Relaxed point defects in Sc3GaO6 (R-3)

Each is one defect in a periodic cell, named by the atoms that it adds and removes. Nearby atoms may have rearranged, and its site needn't be the most stable one. Unless it was free, the lattice is the bulk crystal's, which may come from another functional.

One O vacancy (Ga8O47Sc24), relaxed in r2SCAN:
79
Lattice="0 0 -10.228 -8.7728 5.065 -3.4093 0 10.13 3.4093" pbc="T T T"
O -7.852 6.299 -12.402
Sc -6.667 4.724 -11.59
O -8.092 8.564 -10.907
O -7.069 4.862 -9.562
O -1.028 3.674 -9.537
O -5.395 11.267 -9.541
O -3.807 6.173 -9.009
O -5.916 7.798 -9.009
O -3.481 8.787 -8.997
O -8.18 13.745 -8.986
Sc -3.036 4.241 -8.914
Sc -7.973 8.097 -8.922
Sc -7.428 11.851 -8.915
Ga -0.001 5.074 -8.518
Ga -4.388 12.651 -8.506
Sc -5.743 5.873 -8.163
Sc -0.811 2.038 -8.099
O -4.974 3.945 -8.057
Sc -2.226 7.276 -8.134
Sc -5.212 9.619 -8.118
O -2.878 2.33 -8.044
O -7.261 9.904 -8.034
O -1.72 5.254 -7.509
O -7.739 6.441 -7.514
O -3.701 11.067 -7.509
O -6.084 12.837 -7.501
O -5.359 6.223 -6.164
O -0.696 1.578 -6.114
O -2.65 7.417 -6.14
O -5.087 9.169 -6.13
O -3.444 3.739 -5.572
Sc -7.295 6.787 -5.556
O -1.521 10.37 -5.583
O -7.842 11.316 -5.574
Sc -2.158 5.391 -5.51
O -8.225 8.652 -5.545
Sc -3.584 10.634 -5.508
Sc -6.552 12.976 -5.518
Ga -4.347 7.61 -5.112
Ga -8.767 15.178 -5.124
Sc -1.289 8.449 -4.769
Sc -2.219 2.205 -4.703
Sc -5.185 4.563 -4.72
O -7.252 4.911 -4.691
Sc -6.615 9.808 -4.707
O -0.944 3.847 -4.636
O -0.583 6.468 -4.637
O -5.333 11.446 -4.634
O -3.693 6.021 -4.098
O -6.065 7.793 -4.097
O -3.351 8.998 -4.116
O -8.083 13.611 -4.091
Ga -0.009 5.049 -3.401
Ga -4.392 12.66 -3.398
O -2.593 2.305 -2.671
O -5.061 4.088 -2.734
O -1.012 8.74 -2.735
O -7.07 9.93 -2.722
O -1.522 5.256 -2.154
O -3.806 11.244 -2.163
O -5.908 12.876 -2.159
Sc -3.598 5.563 -2.104
Sc -6.553 7.916 -2.106
Sc -3.025 9.302 -2.13
Sc -7.981 13.203 -2.062
Sc -1.372 3.379 -1.287
O -5.335 6.377 -1.257
Sc -0.801 7.103 -1.301
Sc -5.749 10.951 -1.303
O -2.869 7.389 -1.246
O -4.966 9.014 -1.249
O -3.369 3.911 -0.686
O -1.717 10.305 -0.698
O -7.754 11.518 -0.689
Ga -0.168 0.423 -0.238
Ga -4.401 7.588 -0.023
O -0.693 6.648 0.695
Sc -2.227 10.385 1.269
O -0.967 8.963 2.124
